Relaxed surfaces of V2Mo2C3 (C2/m)

Miller indices refer to the conventional cell with roughly a = 9.8 Å, b = 3.0 Å, c = 5.2 Å, beta = 99.3°. A slab's termination, or an adsorbate's site, needn't be the most stable one. Unless it was free, the lattice is the bulk crystal's, which may come from another functional.

A (31-1) slab (15 C, 10 Mo and 10 V atoms), relaxed in r2SCAN:
35
Lattice="5.9661 0 0 2.8942 5.9397 0 0 0 22.997" pbc="T T F"
C 5.971 0.018 7.178
C 2.9 2.906 7.214
C 5.957 3.034 7.219
Mo 4.309 4.398 7.422
V 7.498 4.394 7.443
Mo 4.516 1.515 7.457
V 1.38 1.59 7.469
V 0.061 0.038 9.407
Mo 3.017 0.048 9.416
C 1.472 1.515 9.416
V 2.913 3.007 9.442
Mo 5.886 2.97 9.392
C 7.428 4.44 9.356
C 4.379 4.506 9.409
C 0.061 0.039 11.478
C 2.965 0.056 11.519
V 1.564 1.499 11.482
Mo 4.442 1.503 11.542
C 2.96 3.017 11.499
V 4.356 4.536 11.515
Mo 7.444 4.531 11.455
Mo 5.975 0.047 13.581
V 2.964 0.057 13.59
C 1.54 1.529 13.588
C 4.458 1.595 13.641
V 3.007 3.028 13.555
Mo 6 3.064 13.605
C 4.448 4.52 13.581
V 4.54 4.444 15.528
Mo 7.37 4.519 15.54
Mo 1.611 1.637 15.575
V 4.388 1.641 15.554
C 3.021 0.077 15.819
C 5.928 3.001 15.778
C 3.02 3.129 15.783

A (101) slab (15 C, 10 Mo and 10 V atoms), relaxed in r2SCAN:
35
Lattice="2.9715 0 0 0 11.748 0 0 0 23.2035" pbc="T T F"
C 1.486 7.369 7.207
C 1.486 1.496 7.294
C 1.486 10.302 7.288
Mo 0 2.872 7.494
Mo 0 6.011 7.5
V 0 8.879 7.469
V 0 11.719 7.5
C 0 0.006 9.442
V 1.486 1.479 9.452
C 0 2.944 9.461
C 0 5.891 9.47
Mo 1.486 7.436 9.501
Mo 1.486 10.247 9.486
V 1.486 4.399 9.577
V 0 5.901 11.509
Mo 0 0.027 11.617
Mo 0 2.936 11.587
C 1.486 4.428 11.561
C 1.486 7.356 11.602
C 1.486 10.284 11.643
V 0 8.81 11.694
V 1.486 10.313 13.627
C 0 0.02 13.742
Mo 1.486 4.464 13.717
Mo 1.486 7.275 13.703
C 0 8.82 13.734
V 1.486 1.484 13.752
C 0 2.957 13.762
Mo 0 0.091 15.71
V 0 2.992 15.704
V 0 5.832 15.734
Mo 0 8.7 15.704
C 1.486 1.467 15.91
C 1.486 4.409 15.915
C 1.486 7.342 15.997

A (201) slab (12 C, 8 Mo and 8 V atoms), relaxed in r2SCAN:
28
Lattice="2.9715 0 0 -1.4857 7.6551 0 0 0 26.7802" pbc="T T F"
Mo 1.486 3.999 7.503
C 0 5.341 7.547
V 1.486 6.653 8.235
C 1.485 0.399 8.398
V 0 1.641 8.968
C 1.486 3.183 9.307
Mo 0 4.663 9.796
Mo -0.001 7.408 10.559
C 0 1.212 10.899
V 1.485 2.633 11.258
C 0 4.015 11.759
V 1.486 5.411 12.238
C 0 6.832 12.615
Mo 0.001 0.6 12.999
Mo -0.001 3.422 13.781
C 1.486 4.845 14.165
V 0 6.266 14.542
C 0 0.007 15.021
V 1.486 1.389 15.522
C 0 2.809 15.881
Mo 1.486 4.269 16.221
Mo 1.486 7.014 16.984
C 1.486 0.839 17.473
V 0 2.381 17.813
C 1.486 3.623 18.383
V 0 5.024 18.545
C 1.486 6.336 19.233
Mo 1.486 0.023 19.277
